Relaxed structures from a DFT study of Mg on Ga's site at the threading screw (c-type) dislocation in GaN (P63mc)

They can include metastable forms and reference structures, such as a clean host or a free molecule. Learned potentials proposed many of the starting structures, and made any amorphous part.

The defect in the dipole's cell (Ga335MgN336, charge +1), relaxed in r2SCAN:
672
Lattice="17.5781 -19.2567 2.5678 20.6375 19.2567 -2.5087 0 0 10.3674" pbc="T T T"
N 15.379 13.297 -1.377
N 16.966 10.534 -1.334
N 23.313 10.563 -1.308
N 24.894 13.33 -1.295
N 20.138 10.553 -1.243
N 18.545 13.313 -1.182
N 21.72 13.324 -1.16
N 23.29 16.093 -0.99
Ga 13.75 8.693 -0.913
Ga 26.52 8.734 -0.897
N 20.114 16.083 -0.94
Ga 15.346 11.443 -0.791
Ga 15.344 5.946 -0.659
Ga 24.918 5.994 -0.69
Ga 16.941 8.698 -0.682
Ga 23.328 8.729 -0.673
Ga 24.925 11.478 -0.737
Ga 20.134 8.716 -0.6
Ga 18.536 11.456 -0.615
Ga 21.731 11.469 -0.598
Ga 16.937 14.2 -0.56
Ga 18.541 5.961 -0.513
Ga 21.73 5.98 -0.519
Ga 20.129 14.209 -0.454
Ga 23.322 14.221 -0.51
Ga 23.319 3.25 -0.354
N 4.248 3.24 -0.25
Ga 16.953 3.21 -0.331
Ga 20.143 3.222 -0.285
Ga 18.523 16.951 -0.227
Ga 21.707 16.963 -0.22
Ga 12.197 0.461 0.017
Ga 15.384 0.465 -0.012
Ga 18.566 0.468 -0.001
Ga 21.737 0.478 0.009
Ga 24.865 0.526 -0.022
N 32.817 3.211 0.013
N 7.495 3.229 0.058
N 9.263 0.387 0.232
Ga 2.635 2.288 0.233
Ga 23.383 -2.265 0.391
Ga 5.829 2.286 0.352
Ga 34.467 2.26 0.399
N 28.268 -3.167 0.51
Ga 13.825 -2.283 0.477
N 9.053 5.949 0.503
N 31.242 5.98 0.468
N 29.621 3.256 0.624
Ga 26.568 -2.26 0.698
Ga 31.269 2.289 0.695
N 10.621 8.704 0.7
N 29.658 8.734 0.728
Ga 24.978 -5.018 0.801
N 8.946 -3.144 0.771
N 10.74 3.213 0.806
N 7.429 -5.923 0.913
Ga 12.243 -5.02 0.903
Ga 10.633 -2.242 0.933
Ga 9.051 2.384 0.871
Ga 7.395 5.03 0.873
Ga 32.88 5.033 0.851
N 28.069 5.971 0.917
N 12.222 5.944 0.972
N 13.793 8.696 1.043
Ga 10.651 -7.765 1.135
Ga 26.567 -7.785 1.091
N 26.486 8.734 1.058
Ga 28.15 -5.011 1.215
N 31.387 -3.179 1.18
Ga 8.986 7.776 1.152
N 15.388 11.445 1.162
N 24.898 11.497 1.218
N 5.811 -3.163 1.312
N 26.528 3.161 1.318
Ga 29.724 5.062 1.305
N 15.372 5.92 1.297
N 24.911 5.951 1.266
N 16.963 8.689 1.272
N 23.316 8.72 1.281
N 18.551 11.465 1.339
Ga 9.062 -4.981 1.357
N 13.8 3.136 1.435
Ga 10.583 5.022 1.391
N 18.552 5.934 1.442
N 21.729 5.953 1.435
N 20.137 8.709 1.353
N 21.725 11.48 1.356
N 16.973 14.225 1.394
N 23.306 14.253 1.445
Ga 7.477 -7.766 1.491
Ga 29.737 -7.8 1.457
N 34.519 -3.173 1.536
N 28.563 0.443 1.487
Ga 12.163 7.783 1.539
Ga 28.114 7.813 1.534
N 20.135 14.236 1.499
Ga 29.747 -2.263 1.567
N 16.972 3.165 1.626
N 23.328 3.201 1.6
Ga 31.327 -5.06 1.705
N 7.161 -0.371 1.659
N 20.152 3.18 1.67
Ga 13.756 10.531 1.654
Ga 26.522 10.57 1.709
N 18.544 16.992 1.727
N 21.71 17.001 1.734
Ga 5.876 -5.029 1.78
N 4.162 -0.391 1.805
Ga 28.195 2.353 1.798
Ga 26.535 5.055 1.8
Ga 15.347 7.779 1.841
Ga 24.933 7.81 1.838
Ga 7.396 -2.252 1.885
N 1.022 -0.411 1.858
N 32.885 -0.387 1.898
N 36.068 -0.415 1.933
N 29.631 -0.239 1.908
N 15.411 0.393 1.943
N 24.914 0.448 1.896
Ga 13.752 5.025 1.867
Ga 16.95 10.525 1.896
Ga 23.335 10.559 1.922
Ga 15.367 13.254 1.854
Ga 24.929 13.319 1.933
N 12.249 0.289 1.972
N 18.582 0.417 1.954
N 21.756 0.424 1.962
Ga 18.544 7.789 1.995
Ga 21.737 7.807 1.995
Ga 20.14 10.546 1.988
Ga 18.544 13.283 2.048
Ga 12.229 2.218 2.051
Ga 16.949 5.039 2.094
Ga 23.333 5.067 2.074
Ga 21.735 13.3 2.07
Ga 4.25 -2.279 2.187
Ga 32.917 -2.308 2.183
N 2.618 2.35 2.189
Ga 20.144 5.051 2.155
Ga 23.323 16.056 2.237
N 15.395 -16.034 2.312
N 18.608 -16.025 2.254
N 17.016 -2.339 2.274
N 20.208 -2.33 2.258
N 23.416 -2.324 2.346
Ga 8.804 0.343 2.307
Ga 15.38 2.286 2.313
Ga 24.92 2.304 2.257
N 5.805 2.38 2.301
Ga 20.131 16.038 2.288
N 13.836 -2.362 2.429
Ga 18.562 2.298 2.39
Ga 21.748 2.307 2.383
N 34.442 2.337 2.358
N 17.001 -13.292 2.503
N 20.212 -13.286 2.511
N 18.613 -5.074 2.482
N 21.812 -5.066 2.536
N 18.608 -10.551 2.605
N 17.011 -7.814 2.627
N 20.213 -7.809 2.617
N 15.418 -5.081 2.58
N 26.662 -2.385 2.638
Ga 2.604 0.462 2.591
Ga 5.718 0.474 2.583
N 13.794 -13.291 2.653
N 23.426 -13.29 2.692
N 15.404 -10.553 2.681
N 21.816 -10.549 2.685
Ga 13.843 -0.46 2.748
Ga 17.001 -0.455 2.694
Ga 20.173 -0.448 2.695
Ga 23.367 -0.422 2.707
Ga 34.502 0.439 2.706
Ga 37.663 0.452 2.674
N 31.232 2.394 2.666
Ga 17.019 -16.976 2.808
N 13.813 -7.815 2.79
N 23.413 -7.806 2.76
N 25.005 -5.062 2.753
Mg 26.54 -0.39 2.788
Ga 31.423 0.529 2.76
N 8.965 2.269 2.826
N 7.423 5.059 2.826
N 32.846 5.073 2.806
N 25.018 -10.551 2.92
N 12.204 -10.533 2.904
N 12.231 -5.091 2.855
N 10.678 -2.422 2.893
N 26.606 -7.796 3.046
Ga 18.614 -3.204 2.974
Ga 21.804 -3.191 3.013
Ga 4.205 3.212 2.976
Ga 15.422 -14.226 3.128
Ga 18.61 -14.222 3.061
Ga 21.795 -14.221 3.147
N 10.61 -7.77 3.092
Ga 15.443 -3.211 3.062
Ga 10.716 -0.535 3.103
N 9.032 7.766 3.11
Ga 17.018 -11.471 3.236
Ga 20.203 -11.467 3.24
Ga 17.027 -5.961 3.201
Ga 20.207 -5.953 3.182
N 28.215 -5.057 3.171
Ga 25.009 -3.173 3.202
Ga 32.885 3.204 3.237
Ga 15.431 -8.718 3.338
Ga 18.614 -8.713 3.255
Ga 21.796 -8.711 3.325
Ga 23.386 -5.949 3.318
N 9.009 -4.99 3.318
Ga 7.379 3.179 3.27
N 29.631 5.013 3.268
Ga 13.831 -11.464 3.385
Ga 23.385 -11.469 3.404
N 7.432 -7.753 3.449
N 29.788 -7.799 3.414
Ga 13.853 -5.972 3.379
Ga 12.301 -3.24 3.359
N 10.628 4.97 3.352
Ga 24.975 -8.713 3.543
N 29.918 -2.411 3.507
N 12.205 7.751 3.497
N 28.069 7.79 3.491
Ga 12.241 -8.698 3.565
Ga 26.556 -5.95 3.617
N 13.79 10.527 3.61
Ga 10.657 -11.451 3.675
Ga 10.655 -5.93 3.721
N 31.407 -5.075 3.655
N 5.843 -4.98 3.739
Ga 28.156 -3.215 3.713
Ga 8.98 5.923 3.727
Ga 31.289 5.945 3.697
N 26.488 10.563 3.664
N 7.427 -2.171 3.844
N 27.955 2.172 3.75
N 13.797 4.985 3.824
N 26.47 5.018 3.755
N 15.378 7.763 3.796
N 24.9 7.794 3.793
N 16.965 10.536 3.85
N 15.375 13.303 3.806
Ga 9.064 -8.688 3.894
Ga 28.149 -8.717 3.877
Ga 29.624 3.191 3.878
N 18.554 7.779 3.948
N 21.726 7.794 3.948
Ga 10.572 8.694 3.927
N 20.138 10.553 3.941
N 23.314 10.56 3.876
N 24.894 13.328 3.889
Ga 9.079 -3.163 3.975
N 12.242 2.176 3.996
Ga 10.566 3.136 3.999
N 16.968 5.011 4.048
N 23.308 5.034 4.028
Ga 29.701 8.722 3.955
N 18.542 13.314 4.002
N 21.72 13.323 4.024
Ga 29.742 -5.976 4.052
Ga 7.478 -5.927 4.141
N 32.982 -2.269 4.132
N 4.252 -2.233 4.143
N 20.141 5.026 4.109
Ga 28.102 5.971 4.146
N 24.873 2.258 4.219
Ga 12.154 5.928 4.199
N 20.111 16.083 4.244
N 23.289 16.093 4.194
Ga 29.805 -0.703 4.323
N 15.383 2.245 4.267
N 18.559 2.263 4.344
N 21.727 2.272 4.337
Ga 13.75 8.693 4.271
Ga 26.52 8.729 4.287
Ga 31.381 -3.303 4.416
Ga 15.344 11.447 4.391
Ga 24.925 11.476 4.447
Ga 5.896 -3.175 4.537
N 2.643 0.501 4.543
N 5.847 0.535 4.515
Ga 26.496 3.225 4.535
Ga 15.344 5.946 4.524
Ga 24.922 5.979 4.494
Ga 16.941 8.699 4.501
Ga 23.33 8.724 4.51
N 16.975 -0.493 4.649
N 20.153 -0.487 4.649
N 37.674 0.49 4.628
Ga 20.135 8.715 4.584
Ga 18.536 11.456 4.569
Ga 21.731 11.468 4.586
Ga 16.933 14.203 4.625
N 13.775 -0.51 4.704
N 23.309 -0.488 4.671
N 31.34 0.411 4.709
N 34.503 0.481 4.661
Ga 13.743 3.197 4.658
Ga 18.541 5.961 4.671
Ga 21.732 5.976 4.664
Ga 20.128 14.21 4.729
Ga 23.321 14.221 4.674
N 17.004 -16.919 4.765
Ga 34.528 -3.239 4.764
N 26.402 -0.535 4.827
Ga 23.323 3.234 4.825
N 18.598 -3.23 4.929
Ga 7.507 -0.403 4.899
Ga 27.972 0.468 4.943
N 4.249 3.24 4.933
Ga 16.952 3.211 4.852
Ga 20.142 3.222 4.898
N 18.603 -14.176 5.015
N 15.391 -3.234 5.018
N 21.802 -3.229 4.97
Ga 4.259 -0.449 5.039
Ga 18.517 16.952 4.957
Ga 21.705 16.963 4.963
N 15.403 -14.184 5.083
N 21.801 -14.167 5.101
N 20.211 -5.967 5.136
Ga 1.062 -0.463 5.087
Ga 32.934 -0.52 5.121
N 10.463 -0.406 5.084
N 17.005 -11.445 5.19
N 20.208 -11.44 5.193
N 18.609 -8.706 5.209
N 17.004 -5.969 5.155
N 25.011 -3.237 5.166
Ga 36.1 -0.48 5.162
Ga 12.197 0.461 5.201
Ga 15.382 0.465 5.171
Ga 18.564 0.468 5.182
Ga 21.733 0.477 5.185
Ga 24.873 0.484 5.182
N 7.496 3.229 5.242
N 32.819 3.214 5.197
N 13.803 -11.445 5.34
N 15.403 -8.707 5.292
N 21.814 -8.708 5.279
N 13.795 -5.964 5.335
N 23.416 -5.971 5.275
N 12.165 -3.206 5.323
N 23.412 -11.45 5.358
N 9.263 0.387 5.416
Ga 2.636 2.288 5.417
Ga 15.424 -16.058 5.539
Ga 18.606 -16.05 5.482
N 12.197 -8.703 5.522
N 25.017 -8.719 5.5
Ga 17.005 -2.286 5.502
Ga 20.191 -2.282 5.485
Ga 5.83 2.286 5.536
N 10.606 -11.468 5.632
N 26.619 -5.961 5.577
Ga 23.376 -2.274 5.562
Ga 34.472 2.263 5.581
Ga 17.015 -13.301 5.733
Ga 20.196 -13.296 5.74
N 10.589 -5.935 5.68
Ga 18.609 -5.037 5.712
N 28.247 -3.179 5.686
Ga 13.823 -2.284 5.661
N 9.053 5.949 5.687
N 31.233 5.964 5.653
Ga 18.608 -10.545 5.836
N 28.198 -8.729 5.835
Ga 20.203 -7.79 5.847
Ga 15.425 -5.038 5.81
Ga 21.794 -5.034 5.764
Ga 26.542 -2.255 5.821
N 29.582 3.202 5.819
Ga 13.836 -13.298 5.88
Ga 23.379 -13.303 5.918
Ga 15.425 -10.545 5.911
Ga 21.793 -10.545 5.914
N 9.019 -8.7 5.851
Ga 17.018 -7.791 5.858
Ga 31.273 2.274 5.857
N 10.62 8.703 5.884
N 29.656 8.73 5.911
Ga 13.833 -7.79 6.021
Ga 23.387 -7.792 5.989
N 29.789 -5.958 6.009
Ga 24.97 -5.029 5.979
N 8.945 -3.145 5.955
N 10.74 3.213 5.99
Ga 32.88 5.031 6.036
Ga 24.979 -10.557 6.147
Ga 12.239 -10.543 6.132
N 7.428 -5.925 6.097
Ga 12.242 -5.022 6.087
Ga 10.633 -2.243 6.117
Ga 9.052 2.384 6.055
Ga 7.395 5.03 6.057
N 28.063 5.965 6.099
N 12.222 5.943 6.156
N 13.792 8.696 6.226
N 26.485 8.732 6.242
Ga 10.649 -7.768 6.319
Ga 26.565 -7.79 6.272
Ga 8.985 7.776 6.336
N 15.389 11.441 6.345
Ga 28.142 -5.015 6.383
N 31.358 -3.16 6.359
N 24.904 5.955 6.449
N 24.898 11.497 6.402
Ga 9.062 -4.983 6.541
N 5.811 -3.164 6.496
N 26.497 3.171 6.497
Ga 29.712 5.039 6.48
N 15.372 5.919 6.481
N 16.964 8.687 6.455
N 20.138 8.708 6.537
N 23.314 8.721 6.464
N 18.551 11.465 6.523
N 21.724 11.48 6.539
Ga 29.737 -7.8 6.64
N 13.8 3.136 6.619
Ga 10.583 5.021 6.574
N 18.552 5.933 6.626
N 21.729 5.949 6.619
N 16.97 14.226 6.579
N 23.306 14.253 6.629
Ga 7.476 -7.769 6.675
N 34.509 -3.169 6.721
Ga 12.163 7.782 6.723
Ga 28.114 7.809 6.717
N 20.134 14.237 6.683
Ga 29.691 -2.258 6.757
N 7.161 -0.371 6.843
N 16.971 3.165 6.81
N 23.328 3.187 6.783
Ga 13.755 10.53 6.838
Ga 31.32 -5.049 6.882
N 28.233 0.378 6.922
N 20.152 3.179 6.854
Ga 26.522 10.569 6.892
N 18.538 16.993 6.91
N 21.708 17.001 6.918
Ga 5.875 -5.03 6.964
N 1.021 -0.411 7.042
N 4.162 -0.391 6.989
Ga 28.13 2.319 6.993
Ga 26.526 5.058 6.976
Ga 15.347 7.778 7.024
Ga 24.93 7.812 7.021
Ga 15.369 13.247 7.037
Ga 7.396 -2.252 7.068
N 32.879 -0.38 7.089
N 36.065 -0.414 7.12
N 15.411 0.393 7.127
N 18.583 0.417 7.138
N 21.761 0.424 7.143
Ga 13.751 5.024 7.051
Ga 16.951 10.522 7.08
Ga 23.334 10.56 7.105
Ga 24.928 13.319 7.116
N 12.249 0.289 7.156
N 24.937 0.423 7.153
Ga 12.229 2.218 7.235
Ga 18.544 7.788 7.178
Ga 21.737 7.805 7.178
Ga 20.14 10.545 7.171
Ga 18.543 13.284 7.231
N 29.494 -0.284 7.264
Ga 16.949 5.039 7.277
Ga 20.143 5.05 7.339
Ga 23.333 5.062 7.255
Ga 21.734 13.301 7.253
N 18.611 -16.024 7.437
Ga 4.249 -2.28 7.37
N 20.207 -2.329 7.442
Ga 32.898 -2.306 7.364
N 2.619 2.35 7.373
Ga 23.322 16.057 7.421
N 15.399 -16.031 7.496
N 17.015 -2.339 7.457
N 23.41 -2.329 7.524
Ga 8.804 0.343 7.491
Ga 15.38 2.286 7.497
Ga 24.924 2.321 7.452
N 34.447 2.338 7.541
N 5.805 2.38 7.485
Ga 20.127 16.039 7.471
N 13.835 -2.363 7.612
Ga 18.561 2.298 7.574
Ga 21.745 2.306 7.569
N 17.002 -13.291 7.687
N 20.212 -13.286 7.695
N 18.612 -5.074 7.666
N 21.811 -5.067 7.72
N 13.793 -13.291 7.837
N 18.609 -10.55 7.789
N 17.01 -7.815 7.811
N 20.213 -7.809 7.801
N 15.418 -5.082 7.763
N 26.639 -2.346 7.807
Ga 2.603 0.461 7.775
Ga 5.717 0.474 7.767
N 31.243 2.414 7.844
N 23.426 -13.29 7.875
N 15.404 -10.553 7.865
N 21.816 -10.548 7.869
N 23.414 -7.804 7.944
N 25.008 -5.054 7.937
Ga 13.843 -0.46 7.932
Ga 17.001 -0.455 7.878
Ga 20.172 -0.448 7.879
Ga 23.338 -0.441 7.908
Ga 26.514 -0.44 7.905
Ga 34.494 0.441 7.894
Ga 31.383 0.545 7.888
Ga 37.661 0.452 7.859
Ga 17.022 -16.974 7.991
N 13.812 -7.816 7.974
N 12.23 -5.091 8.039
N 8.965 2.269 8.01
N 7.423 5.06 8.01
N 32.852 5.078 7.991
N 25.017 -10.552 8.103
N 12.2 -10.538 8.088
N 10.677 -2.422 8.077
Ga 18.611 -14.221 8.245
N 26.603 -7.8 8.229
Ga 15.442 -3.211 8.246
Ga 18.613 -3.204 8.158
Ga 21.797 -3.194 8.198
Ga 4.205 3.213 8.16
Ga 15.423 -14.225 8.312
Ga 21.795 -14.221 8.331
N 10.608 -7.771 8.276
N 28.197 -5.062 8.346
Ga 10.716 -0.535 8.287
N 9.032 7.767 8.294
Ga 17.018 -11.47 8.42
Ga 20.203 -11.466 8.424
Ga 18.614 -8.713 8.439
Ga 17.026 -5.962 8.384
Ga 20.206 -5.954 8.366
Ga 24.986 -3.175 8.388
Ga 32.896 3.208 8.42
N 29.645 5.051 8.436
Ga 15.431 -8.718 8.522
Ga 21.796 -8.71 8.509
Ga 23.385 -5.947 8.501
N 9.008 -4.991 8.502
Ga 12.301 -3.24 8.543
Ga 7.379 3.179 8.454
N 10.628 4.97 8.536
Ga 13.831 -11.465 8.568
Ga 23.385 -11.469 8.588
N 7.432 -7.754 8.632
N 29.784 -7.8 8.597
Ga 13.853 -5.973 8.562
Ga 12.24 -8.7 8.748
Ga 24.973 -8.715 8.728
N 29.906 -2.495 8.707
N 12.205 7.752 8.681
N 28.071 7.802 8.674
Ga 26.549 -5.959 8.803
N 31.41 -5.089 8.832
N 13.791 10.527 8.794
N 26.488 10.567 8.847
Ga 10.652 -11.458 8.857
Ga 10.654 -5.931 8.904
N 5.842 -4.98 8.922
Ga 28.145 -3.247 8.921
N 26.469 5.052 8.933
Ga 8.98 5.924 8.911
Ga 31.3 5.964 8.877
N 7.426 -2.172 9.027
N 27.987 2.308 8.951
Ga 29.671 3.248 9.05
N 13.797 4.985 9.008
N 15.378 7.763 8.98
N 24.898 7.805 8.976
Ga 9.063 -8.69 9.077
Ga 28.147 -8.72 9.061
N 18.554 7.779 9.132
N 21.726 7.796 9.131
Ga 10.572 8.695 9.111
Ga 29.704 8.729 9.138
Ga 29.74 -5.977 9.233
Ga 9.079 -3.163 9.159
N 12.242 2.176 9.18
Ga 10.566 3.136 9.183
N 16.968 5.011 9.232
N 23.307 5.043 9.208
Ga 7.477 -5.928 9.324
N 32.969 -2.271 9.313
N 4.251 -2.233 9.326
Ga 29.758 -0.726 9.279
N 20.142 5.026 9.293
Ga 28.109 5.986 9.328
N 24.882 2.298 9.4
Ga 12.154 5.928 9.383
N 15.384 2.245 9.451
N 18.56 2.263 9.528
N 21.732 2.273 9.523
Ga 31.39 -3.329 9.613
Ga 5.895 -3.175 9.721
N 2.639 0.5 9.728
N 5.846 0.535 9.699
Ga 26.491 3.283 9.734
N 16.977 -0.492 9.833
N 20.159 -0.485 9.833
N 34.468 0.476 9.847
N 37.661 0.489 9.813
Ga 13.744 3.197 9.842
N 17.006 -16.92 9.948
Ga 34.522 -3.236 9.945
N 13.776 -0.51 9.888
N 23.317 -0.488 9.85
N 26.458 -0.439 9.893
N 31.251 0.384 9.874
Ga 27.987 0.63 9.955
N 18.601 -3.228 10.113
Ga 7.506 -0.403 10.082
N 18.605 -14.176 10.199
N 15.393 -3.233 10.202
N 21.811 -3.224 10.155
Ga 4.257 -0.449 10.223
N 15.406 -14.183 10.267
N 21.802 -14.167 10.285
N 17.006 -5.968 10.338
N 20.214 -5.965 10.32
N 25.035 -3.206 10.349
Ga 1.055 -0.463 10.27
Ga 32.881 -0.519 10.298
Ga 36.081 -0.479 10.343
N 10.464 -0.406 10.267
N 17.007 -11.444 10.374
N 20.21 -11.439 10.377
N 18.611 -8.704 10.392
N 13.806 -11.442 10.523
N 23.413 -11.448 10.542
N 15.405 -8.705 10.476
N 21.817 -8.704 10.463
N 13.796 -5.962 10.519
N 23.424 -5.961 10.457
N 12.166 -3.205 10.506
Ga 15.427 -16.058 10.722
Ga 18.607 -16.05 10.665
N 12.2 -8.698 10.704
N 25.019 -8.715 10.684
Ga 17.007 -2.285 10.686
Ga 20.195 -2.281 10.67
N 10.612 -11.454 10.813
N 26.625 -5.952 10.763
Ga 17.017 -13.3 10.916
Ga 20.197 -13.295 10.924
N 10.59 -5.933 10.864
Ga 18.611 -5.036 10.896
Ga 21.798 -5.03 10.95
Ga 18.61 -10.544 11.019
N 9.021 -8.695 11.034
N 28.198 -8.728 11.018
Ga 17.02 -7.79 11.042
Ga 20.205 -7.788 11.031
Ga 15.427 -5.037 10.994
Ga 13.841 -13.295 11.064
Ga 23.379 -13.302 11.102
Ga 15.428 -10.544 11.095
Ga 21.795 -10.543 11.098
Ga 13.835 -7.787 11.204
Ga 23.39 -7.786 11.173
N 29.792 -5.956 11.19
Ga 24.98 -10.554 11.331
Ga 12.243 -10.536 11.316
